Relaxed structures from a DFT study of P on S's site in free-standing monolayer PdS2 (pentagonal)

They can include metastable forms and reference structures, such as a clean host or a free molecule. Learned potentials proposed many of the starting structures, and made any amorphous part.

A slab (PPd24S47, net moment 1 μB), relaxed in rev-vdW-DF2:
72
Lattice="16.3053 11.1023 0 -16.3053 11.1023 0 0 0 17" pbc="T T F"
S -1.175 1.266 7.781
S -2.757 4.036 7.821
S 2.721 4.024 7.826
S -1.153 6.805 7.848
S -13.602 9.569 7.841
S 13.556 9.56 7.809
S -11.944 12.353 7.812
S -1.153 17.833 7.831
S -6.581 6.795 7.88
S 4.302 6.794 7.871
S 9.725 6.785 7.868
S -8.166 9.567 7.881
S -2.743 9.567 7.892
S 2.698 9.566 7.872
S 8.123 9.567 7.865
S -6.562 12.341 7.889
S -1.145 12.328 7.892
S 4.291 12.341 7.878
S 9.715 12.346 7.852
S -8.166 15.117 7.88
S -2.742 15.094 7.891
S 2.694 15.112 7.875
S 8.125 15.121 7.874
S 4.289 17.894 7.867
Pd -0.585 3.42 8.432
Pd 4.872 3.405 8.511
Pd -8.739 6.177 8.533
Pd -3.307 6.18 8.518
Pd 2.139 6.174 8.498
Pd 7.571 6.176 8.532
Pd -6.015 8.949 8.547
Pd -0.582 8.949 8.533
Pd 10.285 8.95 8.503
Pd -11.449 8.954 8.514
Pd 4.854 8.952 8.533
Pd -14.146 11.738 8.476
Pd -8.718 11.725 8.539
Pd 2.137 11.721 8.538
Pd 7.566 11.727 8.525
Pd 12.99 11.722 8.459
Pd -6.013 14.501 8.548
Pd -0.578 14.483 8.542
Pd 4.852 14.502 8.532
Pd 10.284 14.503 8.514
Pd -3.306 17.259 8.511
Pd 2.131 17.274 8.516
Pd -0.602 20.036 8.479
Pd -3.299 11.719 8.56
P 0.021 22.178 8.922
S -3.854 2.782 9.134
S 1.564 2.789 9.106
S -0.024 5.555 9.135
S -3.86 19.432 9.133
S 1.562 19.441 9.142
S -5.459 5.556 9.184
S 5.415 5.562 9.191
S -9.298 8.337 9.188
S -3.859 8.331 9.204
S 1.576 8.325 9.177
S 7.012 8.336 9.187
S -10.881 11.117 9.161
S -5.456 11.106 9.213
S -0.016 11.101 9.203
S 5.413 11.111 9.192
S 10.849 11.11 9.151
S -9.287 13.888 9.193
S -3.861 13.879 9.219
S 1.579 13.88 9.196
S 7.008 13.886 9.188
S -0.026 16.646 9.172
S -5.461 16.665 9.195
S 5.408 16.664 9.185

A slab (PPd24S47, charge -1), relaxed in rev-vdW-DF2:
72
Lattice="16.3053 11.1023 0 -16.3053 11.1023 0 0 0 17" pbc="T T F"
S -1.13 1.229 7.843
S -2.749 4.024 7.843
S -13.622 9.564 7.837
S 13.607 9.603 7.832
S -11.968 12.365 7.782
S 2.692 15.112 7.848
S -1.158 17.855 7.81
S 2.692 4.01 7.859
S -6.579 6.795 7.868
S -1.14 6.791 7.876
S 4.296 6.787 7.879
S 9.728 6.785 7.854
S -8.166 9.566 7.86
S -2.739 9.561 7.887
S 2.694 9.56 7.875
S 8.131 9.57 7.862
S -6.562 12.345 7.862
S -1.144 12.326 7.872
S 4.288 12.339 7.865
S 9.724 12.339 7.86
S -8.165 15.121 7.866
S -2.736 15.103 7.868
S 8.127 15.12 7.851
S 4.271 17.908 7.853
Pd -0.594 3.405 8.495
Pd 4.864 3.404 8.501
Pd -8.74 6.178 8.507
Pd -3.3 6.175 8.524
Pd 2.138 6.168 8.528
Pd 7.573 6.177 8.523
Pd -0.581 8.946 8.538
Pd 4.852 8.948 8.527
Pd 10.293 8.949 8.493
Pd -11.455 8.965 8.493
Pd -6.015 8.951 8.531
Pd -14.175 11.715 8.474
Pd -8.721 11.725 8.506
Pd -3.298 11.718 8.538
Pd 2.135 11.721 8.527
Pd 7.567 11.729 8.518
Pd 13.003 11.735 8.503
Pd -6.012 14.504 8.528
Pd -0.578 14.485 8.52
Pd 4.849 14.502 8.506
Pd 10.284 14.499 8.51
Pd -3.303 17.265 8.489
Pd 2.12 17.274 8.498
Pd -0.575 20.058 8.507
S 1.544 2.748 9.138
S -10.891 11.13 9.118
S -0.04 16.652 9.144
S -3.842 19.442 9.113
S -3.86 2.79 9.16
S -0.018 5.548 9.179
S -5.455 5.551 9.17
S 5.418 5.559 9.193
S -9.3 8.338 9.164
S -3.862 8.33 9.198
S 1.574 8.325 9.188
S 7.011 8.335 9.176
S -5.457 11.11 9.187
S -0.018 11.103 9.191
S 5.413 11.11 9.179
S 10.856 11.101 9.162
S -9.294 13.883 9.167
S -3.859 13.881 9.19
S 1.58 13.883 9.172
S 7.006 13.89 9.166
S -5.458 16.667 9.181
S 5.404 16.667 9.152
S 1.573 19.438 9.154
P -0.001 22.196 9.218
